Relaxed crystal structures

SrIr (Cmcm), relaxed in r2SCAN+rVV10:
{"group": "Cmcm", "cell": {"a": 4.767, "b": 10.231, "c": 4.51}, "sites": [["Sr", "4c", 0, 0.1467, 0.25], ["Ir", "4c", 0, 0.4614, 0.25]]}

SrZnGe2 (Cmcm), relaxed in r2SCAN+rVV10:
{"group": "Cmcm", "cell": {"a": 4.623, "b": 17.723, "c": 4.249}, "sites": [["Sr", "4c", 0, 0.1033, 0.25], ["Zn", "4c", 0, 0.3244, 0.25], ["Ge", "4c", 0, 0.4624, 0.25], ["Ge", "4c", 0, 0.7523, 0.25]]}

SrZnGe2 (Cmcm), relaxed in r2SCAN+rVV10:
{"group": "Cmcm", "cell": {"a": 4.451, "b": 17.386, "c": 4.498}, "sites": [["Sr", "4c", 0, 0.1031, 0.25], ["Ge", "4c", 0, 0.3256, 0.25], ["Ge", "4c", 0, 0.4684, 0.25], ["Zn", "4c", 0, 0.7491, 0.25]]}

Sr3Hg2Tl (Cmmm), relaxed in r2SCAN+rVV10:
{"group": "Cmmm", "cell": {"a": 5.61, "b": 16.788, "c": 3.975}, "sites": [["Sr", "2a", 0, 0, 0], ["Sr", "4i", 0, 0.3305, 0], ["Hg", "4j", 0, 0.1638, 0.5], ["Tl", "2c", 0.5, 0, 0.5]]}

Sr2PtAgSn2 (Pmc21), relaxed in r2SCAN+rVV10:
{"group": "Pmc2_1", "cell": {"a": 4.795, "b": 8.139, "c": 7.77}, "sites": [["Sr", "2a", 0, 0.0545, 0], ["Sr", "2b", 0.5, 0.4444, 0.0231], ["Pt", "2a", 0, 0.3394, 0.7067], ["Ag", "2b", 0.5, 0.1581, 0.3157], ["Sn", "2a", 0, 0.3446, 0.3344], ["Sn", "2b", 0.5, 0.1754, 0.6945]]}

Sr2CuO3 (Immm), relaxed in r2SCAN+rVV10:
{"group": "Immm", "cell": {"a": 3.489, "b": 3.902, "c": 12.603}, "sites": [["Sr", "4i", 0, 0, 0.3527], ["Cu", "2a", 0, 0, 0], ["O", "2d", 0.5, 0, 0.5], ["O", "4i", 0, 0, 0.1546]]}

Sr2Ni2GeN (Immm), relaxed in r2SCAN+rVV10:
{"group": "Immm", "cell": {"a": 4.009, "b": 6.1, "c": 9.268}, "sites": [["Sr", "4i", 0, 0, 0.3153], ["Ni", "4g", 0, 0.2061, 0], ["Ge", "2b", 0, 0.5, 0.5], ["N", "2d", 0.5, 0, 0.5]]}

SrZnGe2 (P21/m), relaxed in r2SCAN+rVV10:
{"group": "P2_1/m", "cell": {"a": 4.573, "b": 4.293, "c": 9.11, "beta": 104.81}, "sites": [["Sr", "2e", 0.0991, 0.25, 0.2083], ["Ge", "2e", 0.2768, 0.25, 0.6513], ["Ge", "2e", 0.5549, 0.25, 0.9315], ["Zn", "2e", 0.7075, 0.25, 0.4979]]}
